Relaxed structures from a DFT study of H2S adsorbed on α-cristobalite SiO2(101) with 2.4 OSiMe3 and 2.4 OH per nm²

They can include metastable forms and reference structures, such as a clean host or a free molecule. Learned potentials proposed many of the starting structures, and made any amorphous part.

A slab (C12H50O64SSi36), relaxed in r2SCAN+rVV10 with the first 40 atoms held:
163
Lattice="12.8567 0 0 -2.0524 12.6918 0 0 0 29" pbc="T T F"
H 7.08 2.814 5
H 3.353 5.987 5
H -0.375 9.16 5
H 8.755 12.333 5
H 1.73 0.184 5.474
H 10.859 3.357 5.474
H 7.132 6.53 5.474
H 3.405 9.703 5.474
O 5.86 1.102 6.332
O 2.133 4.275 6.332
O 11.262 7.448 6.332
O 7.535 10.621 6.332
Si 6.589 2.542 6.355
Si 2.862 5.715 6.355
Si -0.866 8.888 6.355
Si 8.264 12.061 6.355
Si 2.254 0.294 6.843
O 9.267 0.518 6.773
Si 11.383 3.467 6.843
O 5.539 3.691 6.773
Si 7.656 6.64 6.843
O 1.812 6.864 6.773
Si 3.929 9.813 6.843
O 10.941 10.037 6.773
O 0 2.816 6.898
O 9.129 5.989 6.898
O 5.402 9.162 6.898
O 1.675 12.335 6.898
Si 5.232 0.017 7.345
O 2.383 1.84 7.29
Si 1.505 3.19 7.345
O 11.512 5.013 7.29
Si 10.634 6.363 7.345
O 7.785 8.186 7.29
Si 6.907 9.536 7.345
O 4.058 11.358 7.29
O 7.806 2.577 7.414
O 4.078 5.75 7.414
O 0.351 8.923 7.414
O 9.48 12.096 7.414
Si 9.103 1.723 7.832
Si 5.377 4.892 7.847
Si 1.649 8.067 7.838
O 10.41 2.671 7.867
O 6.681 5.846 7.866
O 2.956 9.015 7.866
Si 10.779 11.234 7.852
O -0.776 12.193 7.867
O 5.266 0.625 8.841
O 1.532 3.818 8.841
O 10.678 7.004 8.828
O 6.939 10.155 8.845
O 8.873 1.124 9.306
O 5.186 4.298 9.335
O 1.427 7.466 9.314
O 10.603 10.624 9.341
O 9.553 5.122 10.231
Si 4.804 0.229 10.339
O 0.438 1.946 10.282
Si 1.101 3.419 10.346
Si 10.222 6.591 10.319
O 5.813 8.278 10.262
Si 6.474 9.751 10.339
O 2.076 11.454 10.291
O 11.073 0.582 10.662
Si 9.582 1.19 10.748
O 3.614 6.905 10.692
O 7.356 3.764 10.773
Si 5.853 4.352 10.807
Si 2.131 7.537 10.763
Si -1.625 10.693 10.831
O 3.722 1.307 10.854
O 0 4.45 10.93
O 9.13 7.645 10.868
O -0.128 10.095 10.876
O 5.381 10.796 10.908
O 6.08 0.288 11.327
Si 12.535 0.913 11.262
O 9.704 2.709 11.294
O 2.366 3.474 11.342
Si 8.861 4.088 11.268
O 11.489 6.636 11.315
Si 5.083 7.245 11.272
O 2.245 9.054 11.302
Si 1.389 10.433 11.349
O 5.939 5.876 11.358
O 7.721 9.788 11.363
O -1.55 12.224 11.353
O 8.695 0.306 11.751
O 4.956 3.465 11.806
O 1.239 6.661 11.775
O 10.299 9.83 11.835
Si 5.289 12.116 11.845
Si 3.608 2.568 11.856
Si -0.11 5.776 11.854
Si 8.969 8.901 11.877
O 12.458 1.485 12.786
O 8.927 4.668 12.78
O 5.032 7.836 12.784
O 1.491 11.037 12.838
H 12.083 2.358 12.939
H 4.626 8.697 12.922
H 8.411 5.451 12.992
H 0.703 11.302 13.345
O 3.362 2.062 13.356
O -0.316 5.384 13.401
O 8.729 8.369 13.369
O 5.13 11.719 13.394
H 7.606 2.17 13.627
H -0.038 8.486 13.556
H 11.114 8.148 13.888
H 5.931 1.738 13.977
H 10.999 10.771 13.957
H 0.422 0.005 14.113
H 6.775 6.086 14.233
H 9.858 0.473 14.264
H 3.841 4.998 14.253
C -0.736 8.082 14.296
H 6.377 9.894 14.261
C 6.949 1.708 14.37
H 0.901 3.611 14.439
H 2.184 6.828 14.609
S -1.144 11.604 14.735
Si 5.441 12.657 14.745
H 5.22 4.021 14.751
Si -0.232 6.352 14.761
Si 3.168 2.684 14.883
Si 8.031 8.128 14.857
C 4.176 4.249 14.975
H 8.302 5.622 15.032
C 7.493 6.352 15.016
C 9.325 0.007 15.098
C 6.536 9.207 15.091
H 0.819 2 15.156
C 1.352 2.952 15.182
H 5.635 8.601 15.197
H -0.681 8.727 15.177
H 6.989 2.333 15.266
H 7.712 11.716 15.267
C 1.511 6.482 15.398
H 10.477 5.503 15.638
H 1.905 5.55 15.796
H 3.416 11.783 15.828
H 3.365 0.444 15.903
H 9.518 0.613 15.988
H 4.138 4.707 15.967
C 11.504 5.543 16.004
H 6.955 6.253 15.964
H 6.653 9.801 15.999
C 3.764 1.438 16.124
H 9.621 9.589 16.073
C 4.459 11.896 16.128
H 4.849 1.364 16.153
H 1.189 3.39 16.171
H 11.829 4.515 16.182
H 1.538 7.227 16.199
H 10.142 7.904 16.174
C 9.272 8.558 16.174
H 4.838 10.908 16.386
H 11.506 6.066 16.963
H 4.486 12.513 17.029
H 3.419 1.716 17.123
H 8.79 8.47 17.152

A slab (C12H50O64SSi36), relaxed in r2SCAN+rVV10 with the first 40 atoms held:
163
Lattice="12.8567 0 0 -2.0524 12.6918 0 0 0 29" pbc="T T F"
H 7.08 2.814 5
H 3.353 5.987 5
H -0.375 9.16 5
H 8.755 12.333 5
H 1.73 0.184 5.474
H 10.859 3.357 5.474
H 7.132 6.53 5.474
H 3.405 9.703 5.474
O 5.86 1.102 6.332
O 2.133 4.275 6.332
O 11.262 7.448 6.332
O 7.535 10.621 6.332
Si 6.589 2.542 6.355
Si 2.862 5.715 6.355
Si -0.866 8.888 6.355
Si 8.264 12.061 6.355
Si 2.254 0.294 6.843
O 9.267 0.518 6.773
Si 11.383 3.467 6.843
O 5.539 3.691 6.773
Si 7.656 6.64 6.843
O 1.812 6.864 6.773
Si 3.929 9.813 6.843
O 10.941 10.037 6.773
O 0 2.816 6.898
O 9.129 5.989 6.898
O 5.402 9.162 6.898
O 1.675 12.335 6.898
Si 5.232 0.017 7.345
O 2.383 1.84 7.29
Si 1.505 3.19 7.345
O 11.512 5.013 7.29
Si 10.634 6.363 7.345
O 7.785 8.186 7.29
Si 6.907 9.536 7.345
O 4.058 11.358 7.29
O 7.806 2.577 7.414
O 4.078 5.75 7.414
O 0.351 8.923 7.414
O 9.48 12.096 7.414
Si 9.104 1.724 7.832
Si 5.376 4.89 7.846
Si 1.65 8.067 7.843
O 10.411 2.671 7.866
O 6.681 5.844 7.866
O 2.956 9.018 7.866
Si 10.776 11.236 7.851
O -0.773 12.187 7.866
O 5.289 0.638 8.834
O 1.547 3.806 8.843
O 10.683 6.995 8.832
O 6.911 10.136 8.858
O 8.881 1.129 9.307
O 5.173 4.275 9.324
O 1.449 7.48 9.331
O 10.556 10.649 9.339
O 9.533 5.095 10.195
O 2.088 11.431 10.223
Si 4.815 0.208 10.312
O 0.456 1.899 10.256
Si 1.102 3.378 10.336
Si 10.209 6.561 10.312
O 5.821 8.253 10.305
Si 6.474 9.728 10.366
O 11.076 0.577 10.674
Si 9.588 1.188 10.751
O 3.707 1.256 10.836
O 7.344 3.727 10.76
Si 5.844 4.322 10.793
O 3.597 6.936 10.792
Si 2.103 7.537 10.805
O -0.143 10.103 10.754
Si -1.647 10.686 10.818
O -0.007 4.407 10.902
O 9.114 7.609 10.863
O 5.39 10.771 10.968
O 6.061 0.25 11.333
Si 12.542 0.902 11.275
O 9.697 2.705 11.31
Si 8.845 4.078 11.253
O 5.934 5.843 11.332
O 11.464 6.577 11.324
Si 5.094 7.228 11.33
Si 1.348 10.444 11.274
O 2.357 3.43 11.35
O 2.162 9.053 11.378
O 7.744 9.773 11.364
O -1.557 12.201 11.389
O 8.687 0.303 11.739
Si 3.605 2.522 11.838
O 4.948 3.422 11.788
Si -0.129 5.716 11.847
O 1.204 6.628 11.781
O 10.326 9.776 11.812
Si 8.985 8.871 11.871
Si 5.289 12.111 11.867
O 12.478 1.531 12.768
O 8.899 4.697 12.752
O 5.145 7.791 12.837
O 1.351 11.099 12.764
H 12.124 2.419 12.877
H 8.38 5.487 12.934
H 1.005 11.992 12.875
O 3.376 1.952 13.323
H 4.389 8.2 13.298
H 7.618 2.306 13.441
O -0.327 5.264 13.378
O 8.764 8.329 13.361
O 5.134 11.829 13.45
H -0.047 8.287 13.584
H 11.096 8.051 13.906
H 6.022 1.844 14.025
H 6.636 6.211 14.132
H 3.688 4.88 14.246
H 6.199 9.655 14.162
H 7.986 12.058 14.156
H 9.981 1.117 14.254
C 7.082 1.867 14.284
C -0.765 7.929 14.329
H 1.98 9.456 14.292
H 3.69 10.357 14.341
H 0.856 3.383 14.518
Si 7.731 0.162 14.669
C 9.602 0.2 14.71
H 5.128 4.005 14.76
Si -0.357 6.168 14.782
Si 8.041 8.133 14.841
Si 3.159 2.534 14.87
H 2.087 6.511 14.876
S 3.161 9.247 14.895
H 0.857 1.7 15.039
C 4.068 4.157 14.974
H 8.077 5.63 15.01
C 7.322 6.418 14.957
H 7.215 2.542 15.135
C 6.731 9.42 15.081
C 1.335 2.67 15.19
H -0.686 8.584 15.2
H 10.275 5.29 15.414
H 7.182 10.336 15.463
C 1.319 6.198 15.587
H 9.982 0.156 15.734
H 3.579 0.271 15.778
H 6.001 9.075 15.819
C 11.268 5.297 15.868
H 6.73 6.35 15.874
C 3.874 1.288 16.05
H 11.582 4.256 15.985
H 3.986 4.614 15.963
H 1.617 5.236 16
H 4.961 1.328 16.078
H 9.786 9.369 16.078
H 1.145 2.985 16.219
H 10.075 7.632 16.217
C 9.301 8.395 16.186
H 3.923 12.021 16.231
C 4.992 12.23 16.283
H 1.315 6.926 16.403
H 5.491 11.32 16.616
H 11.194 5.737 16.865
H 7.196 0.299 17.055
H 3.509 1.475 17.063
H 8.786 8.388 17.151

A slab (C12H50O64SSi36), relaxed in r2SCAN+rVV10 with the first 40 atoms held:
163
Lattice="12.8567 0 0 -2.0524 12.6918 0 0 0 29" pbc="T T F"
H 7.08 2.814 5
H 3.353 5.987 5
H -0.375 9.16 5
H 8.755 12.333 5
H 1.73 0.184 5.474
H 10.859 3.357 5.474
H 7.132 6.53 5.474
H 3.405 9.703 5.474
O 5.86 1.102 6.332
O 2.133 4.275 6.332
O 11.262 7.448 6.332
O 7.535 10.621 6.332
Si 6.589 2.542 6.355
Si 2.862 5.715 6.355
Si -0.866 8.888 6.355
Si 8.264 12.061 6.355
Si 2.254 0.294 6.843
O 9.267 0.518 6.773
Si 11.383 3.467 6.843
O 5.539 3.691 6.773
Si 7.656 6.64 6.843
O 1.812 6.864 6.773
Si 3.929 9.813 6.843
O 10.941 10.037 6.773
O 0 2.816 6.898
O 9.129 5.989 6.898
O 5.402 9.162 6.898
O 1.675 12.335 6.898
Si 5.232 0.017 7.345
O 2.383 1.84 7.29
Si 1.505 3.19 7.345
O 11.512 5.013 7.29
Si 10.634 6.363 7.345
O 7.785 8.186 7.29
Si 6.907 9.536 7.345
O 4.058 11.358 7.29
O 7.806 2.577 7.414
O 4.078 5.75 7.414
O 0.351 8.923 7.414
O 9.48 12.096 7.414
Si 9.103 1.723 7.833
Si 5.377 4.892 7.847
Si 1.648 8.067 7.838
O 10.41 2.671 7.866
O 6.681 5.846 7.865
O 2.956 9.015 7.866
Si 10.779 11.234 7.853
O -0.775 12.191 7.867
O 5.265 0.629 8.838
O 1.538 3.811 8.842
O 10.677 7.004 8.828
O 6.931 10.16 8.844
O 8.874 1.125 9.307
O 5.19 4.301 9.337
O 1.427 7.466 9.316
O 10.6 10.626 9.342
O 9.589 5.103 10.234
Si 4.82 0.225 10.338
O 0.475 1.928 10.302
Si 10.241 6.58 10.322
O 5.838 8.264 10.258
Si 6.486 9.742 10.34
O 2.094 11.449 10.295
Si 1.122 3.407 10.35
O 11.094 0.587 10.634
Si 9.599 1.179 10.742
O 3.625 6.909 10.675
O 7.372 3.777 10.76
Si 5.865 4.35 10.805
Si 2.139 7.532 10.762
O -0.117 10.098 10.849
Si -1.619 10.685 10.828
O 3.736 1.291 10.87
O 0.018 4.438 10.929
O 9.141 7.617 10.887
O 5.389 10.767 10.938
O 6.109 0.285 11.308
Si 12.545 0.906 11.276
O 9.704 2.693 11.306
O 2.396 3.477 11.337
Si 8.877 4.08 11.268
O 11.516 6.634 11.306
Si 5.091 7.242 11.268
O 2.252 9.048 11.307
O 7.748 9.782 11.344
Si 1.395 10.425 11.341
O 5.937 5.87 11.37
O -1.551 12.208 11.373
O 8.727 0.274 11.741
O 4.983 3.447 11.803
O 1.26 6.649 11.779
O 10.322 9.805 11.833
Si 5.307 12.109 11.847
Si 3.628 2.563 11.859
Si -0.091 5.764 11.85
Si 8.983 8.89 11.877
O 12.434 1.477 12.79
O 8.937 4.668 12.778
O 5.029 7.844 12.775
O 1.474 10.994 12.848
H 12.059 2.352 12.931
H 4.616 8.704 12.9
H 8.403 5.442 12.982
H 0.72 11.445 13.259
O 3.383 2.062 13.361
O -0.307 5.364 13.392
O 8.727 8.38 13.373
O 5.131 11.745 13.402
H 7.622 2.194 13.604
H -0.055 8.468 13.637
H 11.085 8.112 13.885
H 5.946 1.778 13.97
H 11.012 10.921 13.951
H 6.725 6.106 14.15
H 3.785 5.022 14.213
H 6.367 9.91 14.236
H 9.881 0.466 14.257
C -0.782 8.034 14.331
C 6.967 1.744 14.355
H 0.891 3.613 14.425
Si 7.504 0.001 14.742
H 5.183 4.078 14.724
H 2.127 6.801 14.74
S -1.164 11.818 14.688
Si -0.288 6.296 14.774
Si 7.994 8.121 14.839
Si 3.155 2.705 14.875
C 4.134 4.291 14.946
H 8.213 5.61 15.004
C 7.417 6.354 14.961
C 9.334 0.035 15.099
H 0.824 1.967 15.056
C 6.522 9.232 15.074
H 7.019 2.379 15.245
C 1.333 2.928 15.15
H -0.772 8.647 15.236
H 5.611 8.644 15.196
H 7.708 11.744 15.304
H 10.394 5.407 15.529
C 1.424 6.429 15.49
H -0.679 10.855 15.489
H 3.424 11.838 15.837
H 3.394 0.493 15.947
H 4.088 4.763 15.931
C 11.402 5.447 15.946
H 1.812 5.492 15.883
H 6.842 6.256 15.886
H 9.529 0.667 15.971
H 6.657 9.837 15.971
C 3.782 1.496 16.14
H 11.73 4.418 16.108
H 9.604 9.521 16.091
C 4.469 11.945 16.133
H 4.868 1.437 16.16
H 1.137 3.315 16.153
H 10.073 7.819 16.191
C 9.225 8.499 16.184
H 1.407 7.155 16.308
H 4.841 10.954 16.391
H 11.354 5.941 16.919
H 4.503 12.564 17.032
H 3.443 1.794 17.136
H 8.724 8.421 17.153

A slab (C12H50O64SSi36), relaxed in r2SCAN+rVV10 with the first 40 atoms held:
163
Lattice="12.8567 0 0 -2.0524 12.6918 0 0 0 29" pbc="T T F"
H 7.08 2.814 5
H 3.353 5.987 5
H -0.375 9.16 5
H 8.755 12.333 5
H 1.73 0.184 5.474
H 10.859 3.357 5.474
H 7.132 6.53 5.474
H 3.405 9.703 5.474
O 5.86 1.102 6.332
O 2.133 4.275 6.332
O 11.262 7.448 6.332
O 7.535 10.621 6.332
Si 6.589 2.542 6.355
Si 2.862 5.715 6.355
Si -0.866 8.888 6.355
Si 8.264 12.061 6.355
Si 2.254 0.294 6.843
O 9.267 0.518 6.773
Si 11.383 3.467 6.843
O 5.539 3.691 6.773
Si 7.656 6.64 6.843
O 1.812 6.864 6.773
Si 3.929 9.813 6.843
O 10.941 10.037 6.773
O 0 2.816 6.898
O 9.129 5.989 6.898
O 5.402 9.162 6.898
O 1.675 12.335 6.898
Si 5.232 0.017 7.345
O 2.383 1.84 7.29
Si 1.505 3.19 7.345
O 11.512 5.013 7.29
Si 10.634 6.363 7.345
O 7.785 8.186 7.29
Si 6.907 9.536 7.345
O 4.058 11.358 7.29
O 7.806 2.577 7.414
O 4.078 5.75 7.414
O 0.351 8.923 7.414
O 9.48 12.096 7.414
Si 9.106 1.72 7.841
Si 5.374 4.892 7.843
Si 1.648 8.07 7.834
O 10.409 2.675 7.866
O 6.682 5.841 7.867
O 2.958 9.015 7.865
Si 10.777 11.233 7.851
O -0.775 12.189 7.865
O 5.285 0.638 8.837
O 10.688 6.997 8.83
O 6.963 10.153 8.841
O 1.491 3.792 8.861
O 8.92 1.118 9.323
O 5.145 4.302 9.326
O 1.42 7.488 9.315
O 10.579 10.612 9.327
O 9.617 5.075 10.23
O 5.891 8.217 10.229
O 2.08 11.417 10.193
Si 4.819 0.185 10.314
O 0.455 1.909 10.346
Si 10.256 6.56 10.319
Si 6.516 9.704 10.325
Si 1.106 3.384 10.384
O 3.637 6.937 10.627
O 7.356 3.781 10.659
Si 2.149 7.542 10.749
O 11.084 0.59 10.792
Si 9.582 1.166 10.794
Si 5.845 4.33 10.78
O -0.113 10.049 10.77
Si -1.611 10.656 10.802
O 3.722 1.221 10.883
O 9.14 7.581 10.88
O 5.391 10.72 10.882
O 0.035 4.409 11.045
Si 8.833 4.08 11.237
Si 5.1 7.232 11.243
O 6.074 0.196 11.328
O 2.422 3.442 11.323
O 11.526 6.612 11.308
O 2.239 9.049 11.339
Si 1.382 10.421 11.268
O -1.499 12.176 11.327
Si 12.577 0.872 11.356
O 9.625 2.682 11.367
O 5.902 5.836 11.381
O 7.757 9.753 11.352
O 8.678 0.243 11.754
Si 3.64 2.518 11.846
O 5.009 3.378 11.773
O 1.291 6.631 11.752
O 10.337 9.771 11.803
Si 5.292 12.026 11.833
Si -0.074 5.781 11.894
Si 9.003 8.86 11.869
O 8.787 4.708 12.737
O 5.015 7.858 12.736
H 4.662 8.747 12.846
O 1.422 11.074 12.754
O 12.622 1.393 12.876
H 8.4 5.581 12.857
H 1.016 11.938 12.882
H 0.068 8.656 13.2
H 11.897 1.879 13.309
O 3.413 2.017 13.357
O 8.745 8.315 13.351
O 5.124 11.559 13.362
O -0.27 5.572 13.488
H 7.651 1.926 13.703
H 11.316 8.379 13.852
H 5.944 1.606 13.987
H 2.504 6.956 14.117
C -0.479 8.363 14.098
H 4.11 4.955 14.165
H 9.578 3.3 14.254
H 1.073 3.785 14.342
C 6.94 1.505 14.421
H 11.353 4.043 14.401
H 6.343 9.683 14.523
H 7.762 12.639 14.511
H 5.413 3.898 14.701
Si 0.094 6.699 14.688
H -0.293 9.135 14.848
Si 5.317 12.418 14.78
Si 3.256 2.719 14.86
S 10.71 2.968 14.9
C 4.385 4.204 14.909
H 7.429 5.875 14.92
Si 8.288 8.196 14.94
C 1.922 6.766 15.02
H 5.826 8.074 15.01
H 0.882 2.214 15.116
C 1.468 3.135 15.123
H 9.185 5.859 15.108
C 6.567 8.853 15.192
H 6.986 2.119 15.325
C 7.096 12.361 15.332
C 8.274 6.388 15.39
H 2.29 5.848 15.477
H 9.699 10.14 15.556
H 3.152 11.599 15.617
H 2.121 7.585 15.719
H 7.402 11.381 15.697
H 4.369 4.689 15.888
H 3.213 0.525 15.995
C 9.503 9.152 15.981
C 4.175 11.601 15.997
H 9.311 0.387 16.141
C 3.742 1.469 16.147
H 1.321 3.625 16.09
H 10.459 8.637 16.077
H 4.476 10.562 16.145
H 4.81 1.26 16.154
C -0.772 6.173 16.247
H 11 6.151 16.153
H 6.451 9.202 16.221
H 8.149 6.275 16.471
H -0.448 5.183 16.573
H -0.521 6.88 17.044
H 9.099 9.296 16.987
H 4.177 12.096 16.971
H 3.468 1.84 17.138

A slab (C12H48O64Si36), relaxed in r2SCAN+rVV10 with the first 40 atoms held:
160
Lattice="12.8567 0 0 -2.0524 12.6918 0 0 0 29" pbc="T T F"
H 7.08 2.814 5
H 3.353 5.987 5
H -0.375 9.16 5
H 8.755 12.333 5
H 1.73 0.184 5.474
H 10.859 3.357 5.474
H 7.132 6.53 5.474
H 3.405 9.703 5.474
O 5.86 1.102 6.332
O 2.133 4.275 6.332
O 11.262 7.448 6.332
O 7.535 10.621 6.332
Si 6.589 2.542 6.355
Si 2.862 5.715 6.355
Si -0.866 8.888 6.355
Si 8.264 12.061 6.355
Si 2.254 0.294 6.843
O 9.267 0.518 6.773
Si 11.383 3.467 6.843
O 5.539 3.691 6.773
Si 7.656 6.64 6.843
O 1.812 6.864 6.773
Si 3.929 9.813 6.843
O 10.941 10.037 6.773
O 0 2.816 6.898
O 9.129 5.989 6.898
O 5.402 9.162 6.898
O 1.675 12.335 6.898
Si 5.232 0.017 7.345
O 2.383 1.84 7.29
Si 1.505 3.19 7.345
O 11.512 5.013 7.29
Si 10.634 6.363 7.345
O 7.785 8.186 7.29
Si 6.907 9.536 7.345
O 4.058 11.358 7.29
O 7.806 2.577 7.414
O 4.078 5.75 7.414
O 0.351 8.923 7.414
O 9.48 12.096 7.414
Si 9.104 1.722 7.835
Si 5.377 4.892 7.847
Si 1.649 8.069 7.839
O 10.411 2.671 7.866
O 6.681 5.845 7.866
O 2.957 9.015 7.865
Si 10.778 11.235 7.854
O -0.774 12.19 7.865
O 5.282 0.634 8.836
O 10.676 7 8.828
O 6.934 10.149 8.848
O 1.523 3.801 8.851
O 8.88 1.123 9.31
O 5.181 4.295 9.333
O 1.431 7.485 9.324
O 10.587 10.638 9.344
O 9.627 5.056 10.216
O 2.136 11.395 10.235
Si 4.849 0.177 10.321
O 0.504 1.876 10.299
Si 10.26 6.542 10.317
O 5.893 8.213 10.264
Si 6.518 9.701 10.344
Si 1.132 3.363 10.358
O 11.102 0.579 10.639
Si 9.603 1.156 10.748
O 7.382 3.77 10.722
O 3.641 6.938 10.661
Si 5.868 4.318 10.796
Si 2.142 7.521 10.77
O -0.103 10.098 10.778
Si -1.614 10.663 10.825
O 3.739 1.2 10.89
O 9.146 7.549 10.908
O 0.03 4.363 10.995
O 5.407 10.705 10.956
O 6.125 0.224 11.304
Si 12.555 0.878 11.288
O 9.685 2.663 11.337
O 2.429 3.423 11.318
Si 8.881 4.062 11.257
O 11.55 6.592 11.28
Si 5.108 7.221 11.274
O 7.789 9.75 11.334
Si 1.396 10.418 11.3
O 5.91 5.824 11.397
O 2.208 9.021 11.379
O -1.555 12.173 11.408
O 8.74 0.226 11.731
Si 3.649 2.501 11.846
O 5.014 3.366 11.775
O 1.294 6.579 11.757
O 10.361 9.732 11.804
Si -0.074 5.727 11.864
Si 9.012 8.844 11.875
Si 5.327 12.054 11.85
O 12.446 1.483 12.789
O 8.915 4.675 12.757
O 5.045 7.829 12.777
O 1.43 11.059 12.79
H 12.071 2.362 12.9
H 8.454 5.503 12.921
H 4.656 8.701 12.9
H 1.087 11.949 12.915
O 3.4 1.992 13.35
O -0.3 5.403 13.423
O 8.74 8.337 13.368
H 0.016 8.489 13.448
O 5.147 11.699 13.406
H 7.679 2.144 13.619
H 11.18 8.207 13.854
H 5.992 1.745 13.95
H 3.859 4.967 14.142
C -0.659 8.135 14.233
H 9.907 0.368 14.263
H 6.405 9.876 14.308
C 7.004 1.699 14.356
H 0.933 3.614 14.401
H 6.852 6.054 14.366
H 2.255 6.823 14.553
H 5.245 4.01 14.665
Si -0.175 6.415 14.749
Si 5.469 12.644 14.749
Si 3.191 2.676 14.856
C 4.2 4.243 14.887
Si 8.088 8.13 14.878
H 0.854 1.973 15.041
C 1.373 2.929 15.127
H 8.434 5.631 15.059
C 7.61 6.344 15.101
H -0.561 8.833 15.068
C 6.554 9.155 15.112
C 7.298 12.658 15.113
H 7.044 2.332 15.247
H 5.668 8.521 15.158
H 7.702 11.672 15.344
C 1.581 6.508 15.354
H 10.543 5.619 15.708
H 1.947 5.566 15.756
H 3.434 11.796 15.848
H 4.166 4.735 15.862
H 3.354 0.486 15.989
H 9.549 0.616 15.97
C 11.581 5.655 16.041
H 6.625 9.71 16.049
H 9.666 9.692 15.958
H 4.881 1.363 16.121
C 3.799 1.473 16.134
H 1.185 3.327 16.128
H 7.14 6.239 16.083
H 1.644 7.259 16.147
H 10.241 8.036 16.141
C 9.351 8.661 16.137
C 4.481 11.898 16.137
H 11.9 4.628 16.234
H 4.851 10.905 16.388
H 11.618 6.201 16.987
H 4.524 12.513 17.039
H 3.51 1.818 17.13
H 8.906 8.619 17.135
